Relaxed structures: CuCr5Se8

In CuCr5Se8, one Cr atom in 10 (4-fold site) was replaced by Co or Zn. All runs used one cell of 28 atoms, in which the atoms and the lattice relaxed.

CuCr5Se8 (I-4m2), spin-polarized, relaxed in PBEsol:
{"group": "I-4m2", "cell": {"a": 7.308, "c": 10.3}, "sites": [["Cr", "2d", 0, 0.5, 0.75], ["Cr", "8i", 0, 0.2557, 0.3723], ["Cu", "2a", 0, 0, 0], ["Se", "8i", 0, 0.2314, 0.6168], ["Se", "8i", 0, 0.2649, 0.1319]]}

CuCr5Se8 (I-4m2), spin-polarized, relaxed in HSE06:
{"group": "I-4m2", "cell": {"a": 7.555, "c": 10.169}, "sites": [["Cr", "2d", 0, 0.5, 0.75], ["Cr", "8i", 0, 0.2556, 0.3738], ["Cu", "2a", 0, 0, 0], ["Se", "8i", 0, 0.2213, 0.6246], ["Se", "8i", 0, 0.2718, 0.1284]]}

CuCr5Se8 (I-4m2), spin-polarized, relaxed in HISS:
{"group": "I-4m2", "cell": {"a": 7.571, "c": 10.15}, "sites": [["Cr", "2d", 0, 0.5, 0.75], ["Cr", "8i", 0, 0.255, 0.3741], ["Cu", "2a", 0, 0, 0], ["Se", "8i", 0, 0.2196, 0.6246], ["Se", "8i", 0, 0.2726, 0.1279]]}

Co substituting for Cr (4-fold site) in CuCr5Se8 (I-4m2), 1 in 10, spin-polarized, relaxed in PBEsol:
{"group": "P-4m2", "cell": {"a": 7.267, "c": 10.235}, "sites": [["Co", "1a", 0, 0, 0], ["Cr", "1c", 0.5, 0.5, 0.5], ["Cr", "4j", 0, 0.2435, 0.6256], ["Cr", "4k", 0.2515, 0.5, 0.8796], ["Cu", "2g", 0, 0.5, 0.2503], ["Se", "4j", 0, 0.2363, 0.3828], ["Se", "4j", 0, 0.2614, 0.873], ["Se", "4k", 0.2308, 0.5, 0.6355], ["Se", "4k", 0.2661, 0.5, 0.1197]]}

Co substituting for Cr (4-fold site) in CuCr5Se8 (I-4m2), 1 in 10, spin-polarized, relaxed in r2SCAN:
{"group": "P-4m2", "cell": {"a": 7.398, "c": 10.45}, "sites": [["Co", "1a", 0, 0, 0], ["Cr", "1c", 0.5, 0.5, 0.5], ["Cr", "4j", 0, 0.2445, 0.6236], ["Cr", "4k", 0.2533, 0.5, 0.878], ["Cu", "2g", 0, 0.5, 0.2498], ["Se", "4j", 0, 0.2358, 0.3827], ["Se", "4j", 0, 0.2646, 0.8681], ["Se", "4k", 0.2312, 0.5, 0.6343], ["Se", "4k", 0.2654, 0.5, 0.1182]]}

Co substituting for Cr (4-fold site) in CuCr5Se8 (I-4m2), 1 in 10, spin-polarized, relaxed in HSE06:
{"group": "P-4m2", "cell": {"a": 7.468, "c": 10.37}, "sites": [["Co", "1a", 0, 0, 0], ["Cr", "1c", 0.5, 0.5, 0.5], ["Cr", "4j", 0, 0.2446, 0.6228], ["Cr", "4k", 0.2535, 0.5, 0.8764], ["Cu", "2g", 0, 0.5, 0.2492], ["Se", "4j", 0, 0.2321, 0.3813], ["Se", "4j", 0, 0.2697, 0.8674], ["Se", "4k", 0.2251, 0.5, 0.6292], ["Se", "4k", 0.2687, 0.5, 0.1177]]}

Co substituting for Cr (4-fold site) in CuCr5Se8 (I-4m2), 1 in 10, spin-polarized, relaxed in HISS:
{"group": "P-4m2", "cell": {"a": 7.484, "c": 10.33}, "sites": [["Co", "1a", 0, 0, 0], ["Cr", "1c", 0.5, 0.5, 0.5], ["Cr", "4j", 0, 0.2446, 0.6236], ["Cr", "4k", 0.2533, 0.5, 0.8762], ["Cu", "2g", 0, 0.5, 0.2493], ["Se", "4j", 0, 0.2311, 0.3804], ["Se", "4j", 0, 0.2707, 0.8687], ["Se", "4k", 0.2223, 0.5, 0.6294], ["Se", "4k", 0.2696, 0.5, 0.119]]}

Zn substituting for Cr (4-fold site) in CuCr5Se8 (I-4m2), 1 in 10, spin-polarized, relaxed in PBEsol:
{"group": "P-4m2", "cell": {"a": 7.301, "c": 10.305}, "sites": [["Cr", "1c", 0.5, 0.5, 0.5], ["Cr", "4j", 0, 0.2439, 0.6225], ["Cr", "4k", 0.254, 0.5, 0.8774], ["Cu", "2g", 0, 0.5, 0.2493], ["Se", "4j", 0, 0.2359, 0.3824], ["Se", "4j", 0, 0.2703, 0.8644], ["Se", "4k", 0.2319, 0.5, 0.6324], ["Se", "4k", 0.2657, 0.5, 0.118], ["Zn", "1a", 0, 0, 0]]}

Zn substituting for Cr (4-fold site) in CuCr5Se8 (I-4m2), 1 in 10, spin-polarized, relaxed in r2SCAN:
{"group": "P-4m2", "cell": {"a": 7.412, "c": 10.454}, "sites": [["Cr", "1c", 0.5, 0.5, 0.5], ["Cr", "4j", 0, 0.2447, 0.6231], ["Cr", "4k", 0.2533, 0.5, 0.8773], ["Cu", "2g", 0, 0.5, 0.2494], ["Se", "4j", 0, 0.2354, 0.3824], ["Se", "4j", 0, 0.2689, 0.8654], ["Se", "4k", 0.2317, 0.5, 0.6326], ["Se", "4k", 0.2656, 0.5, 0.1179], ["Zn", "1a", 0, 0, 0]]}

Zn substituting for Cr (4-fold site) in CuCr5Se8 (I-4m2), 1 in 10, spin-polarized, relaxed in HSE06:
{"group": "P-4m2", "cell": {"a": 7.469, "c": 10.378}, "sites": [["Cr", "1c", 0.5, 0.5, 0.5], ["Cr", "4j", 0, 0.2446, 0.6226], ["Cr", "4k", 0.2534, 0.5, 0.8762], ["Cu", "2g", 0, 0.5, 0.2489], ["Se", "4j", 0, 0.2321, 0.3814], ["Se", "4j", 0, 0.2716, 0.8659], ["Se", "4k", 0.2256, 0.5, 0.6287], ["Se", "4k", 0.2686, 0.5, 0.1175], ["Zn", "1a", 0, 0, 0]]}

Zn substituting for Cr (4-fold site) in CuCr5Se8 (I-4m2), 1 in 10, spin-polarized, relaxed in HISS:
{"group": "P-4m2", "cell": {"a": 7.481, "c": 10.334}, "sites": [["Cr", "1c", 0.5, 0.5, 0.5], ["Cr", "4j", 0, 0.2445, 0.6237], ["Cr", "4k", 0.253, 0.5, 0.8761], ["Cu", "2g", 0, 0.5, 0.249], ["Se", "4j", 0, 0.2313, 0.3806], ["Se", "4j", 0, 0.2713, 0.868], ["Se", "4k", 0.2224, 0.5, 0.6292], ["Se", "4k", 0.2697, 0.5, 0.119], ["Zn", "1a", 0, 0, 0]]}
